Relaxed point defects in Cu6Al5 (Cm)

Each is one defect in a periodic cell, named by the atoms that it adds and removes. Nearby atoms may have rearranged, and its site needn't be the most stable one. Unless it was free, the lattice is the bulk crystal's, which may come from another functional.

One Cu vacancy (Al30Cu35), relaxed in r2SCAN:
65
Lattice="-6.0926 6.1193 -5.8824 12.1852 0 11.7647 0.0082 0 -11.7733" pbc="T T T"
Al -0.156 2.03 -11.57
Al -2.128 4.099 -11.526
Cu 0.02 4.128 -10.222
Cu -0.164 2.058 -8.771
Al -2.03 4.091 -8.796
Al 2.014 0 -8.737
Al 1.99 4.086 -8.708
Cu 1.945 2.032 -7.255
Cu 3.971 0 -7.219
Cu -0.086 4.044 -7.211
Cu 3.987 4.069 -7.206
Al 6.043 0 -5.868
Al 2.02 0 -5.71
Al -0.141 2.047 -5.672
Al 2.025 4.061 -5.725
Al 5.937 4.089 -5.688
Al 3.964 2.02 -5.644
Al -2.112 4.09 -5.645
Cu 6.113 1.991 -4.34
Cu 0.025 4.111 -4.255
Cu 1.901 2.077 -4.189
Cu -0.223 2.019 -2.884
Al 4.062 2.029 -2.914
Al -2.059 4.077 -2.909
Cu 5.928 4.061 -2.889
Al 1.992 0 -2.819
Cu 5.942 0 -2.807
Al 8.083 2.033 -2.826
Al 1.995 4.211 -2.736
Cu 1.938 2.068 -1.384
Cu 8.038 4.087 -1.372
Cu 3.979 0 -1.324
Cu 8.074 0 -1.343
Cu 10.079 2.05 -1.324
Cu 6.006 2.075 -1.329
Cu -0.101 4.011 -1.332
Cu 4.016 4.057 -1.324
Al 2.004 0 0.137
Al 2.034 4.129 0.106
Al 5.949 0 0.153
Al 10.083 0 0.232
Al 3.98 2.029 0.238
Al 8.117 2.058 0.157
Al 5.952 4.072 0.21
Cu 7.996 0 1.6
Cu 12.179 0 1.603
Cu 6.117 2.008 1.628
Cu 1.903 2.061 1.614
Cu 7.994 4.042 1.694
Al 10.108 0 3.013
Al 4.033 2.042 2.973
Cu 5.87 4.1 2.999
Cu 6.01 0 3.146
Al 8.088 1.908 3.147
Cu 12.123 0 4.538
Cu 8.031 4.051 4.499
Cu 5.991 2.109 4.55
Cu 10.109 2.063 4.558
Al 8.127 1.99 5.988
Al 10.03 0 6.052
Cu 7.976 0 7.489
Cu 12.168 0 7.457
Cu 7.996 4.058 7.497
Al 10.123 0 8.848
Cu 12.098 0 10.421

One Al vacancy (Al29Cu36), relaxed in r2SCAN:
65
Lattice="-6.0926 6.1193 -5.8824 12.1852 0 11.7647 0.0082 0 -11.7733" pbc="T T T"
Al -0.064 1.871 -11.807
Al -2.131 4.057 -11.551
Cu -0.001 3.998 -10.278
Al 2.032 0 -8.805
Al -2.019 4.116 -8.843
Cu -0.175 2.043 -8.714
Al 1.96 4.07 -8.747
Cu 1.985 2.027 -7.286
Cu 3.978 0 -7.231
Cu -0.099 4.091 -7.223
Cu 3.934 4.063 -7.23
Al 6.029 4.248 -5.925
Al 2.064 0 -5.713
Al 5.954 0 -5.718
Al -0.152 2.055 -5.737
Al 3.961 2.062 -5.668
Al 2.006 4.065 -5.739
Al -2.158 4.179 -5.64
Cu 0.01 0 -4.354
Cu 6.092 2.121 -4.396
Cu -0.01 4.079 -4.306
Cu 1.868 2.001 -4.204
Al 4.074 2.003 -2.961
Cu 5.925 0 -2.919
Al 8.052 2.049 -2.865
Al -2.053 4.072 -2.924
Cu -0.171 1.998 -2.79
Al 1.993 4.094 -2.846
Cu 5.918 4.076 -2.832
Al 1.683 0 -2.584
Cu 3.966 0 -1.393
Cu 8.096 0 -1.407
Cu 2.061 2.086 -1.397
Cu 8.078 4.092 -1.404
Cu 5.994 2.028 -1.341
Cu 10.027 2.056 -1.348
Cu 3.965 4.041 -1.34
Cu -0.079 4.064 -1.322
Cu 1.982 0 0.092
Al 5.952 0 0.135
Al 8.099 2.054 0.144
Al 5.941 4.064 0.146
Al 10.1 0 0.19
Al 3.935 1.94 0.242
Al 2.049 4.081 0.159
Cu 7.997 0 1.605
Cu 12.184 0 1.565
Cu 1.84 2.034 1.599
Cu 6.082 2.04 1.576
Cu 7.96 4.117 1.679
Cu 5.939 0 3.047
Al 10.156 0 2.971
Al 4.04 2.047 2.958
Al 8.085 2.025 3.037
Cu 5.922 4.121 3.093
Cu 8.074 0 4.52
Cu 12.166 0 4.532
Cu 10.058 2.078 4.543
Cu 8.153 4.033 4.485
Cu 6.013 2.054 4.56
Al 8.141 2.038 6.041
Al 10.075 0 6.105
Cu 8.022 0 7.52
Cu 7.933 4.084 7.481
Al 10.254 0 8.926
